Relaxed surfaces of Ga2SiSe (I-42d)

Miller indices refer to the conventional cell with roughly a = 5.7 Å, c = 11.5 Å. A slab's termination, or an adsorbate's site, needn't be the most stable one. Unless it was free, the lattice is the bulk crystal's, which may come from another functional.

A (110) slab (8 Ga, 4 Se and 4 Si atoms), relaxed in RPBE:
16
Lattice="7.1688 0 0 -2.4609 6.7332 0 0 0 20.3394" pbc="T T F"
Si 5.98 3.241 6.622
Se 3.493 0.093 7.034
Ga -1.085 5.517 7.541
Ga 3.839 2.591 7.595
Ga -0.003 2.659 8.716
Se 7.055 0.072 9.155
Si 2.253 3.481 9.174
Ga 2.12 5.917 9.176
Si 3.484 0.115 11.166
Ga 3.35 2.551 11.163
Se 5.825 3.438 11.185
Ga -1.233 6.025 11.624
Ga 2.608 5.957 12.745
Ga 0.146 2.151 12.799
Se 2.263 3.46 13.306
Si 4.75 6.608 13.717

A (110) slab with CO added as an adsorbate (1 C, 8 Ga, 1 O, 4 Se and 4 Si atoms), relaxed in RPBE with the first 8 atoms held:
18
Lattice="7.1688 0 0 -2.4609 6.7332 0 0 0 20.3394" pbc="T T F"
Si 5.98 3.241 5.372
Se 3.493 0.093 5.784
Ga 3.839 2.591 6.345
Ga -1.085 5.517 6.291
Ga -0.003 2.659 7.466
Se 7.055 0.072 7.905
Si 2.253 3.481 7.924
Ga 2.12 5.917 7.926
Si 3.499 0.111 9.909
Ga 3.352 2.544 9.909
Se 5.818 3.461 9.927
Ga -1.241 6.074 10.331
Ga 0.115 2.161 11.533
Ga 2.509 5.961 11.62
Se 2.25 3.421 12.061
Si -2.417 6.627 12.438
C 1.448 6.404 13.718
O 1.277 6.668 14.814

A (110) slab with CO added as an adsorbate (1 C, 8 Ga, 1 O, 4 Se and 4 Si atoms), relaxed in RPBE with the first 8 atoms held:
18
Lattice="7.1688 0 0 -2.4609 6.7332 0 0 0 20.3394" pbc="T T F"
Si 5.98 3.241 5.372
Se 3.493 0.093 5.784
Ga 3.839 2.591 6.345
Ga -1.085 5.517 6.291
Ga -0.003 2.659 7.466
Se 7.055 0.072 7.905
Si 2.253 3.481 7.924
Ga 2.12 5.917 7.926
Si 3.478 0.11 9.919
Ga 3.345 2.546 9.913
Se 5.829 3.432 9.911
Ga -1.254 6.023 10.338
Ga 2.61 5.962 11.5
Ga 0.091 2.228 11.649
Se 2.287 3.463 12.065
Si -2.41 6.617 12.44
C -0.836 3.235 13.723
O -1.077 3.271 14.837
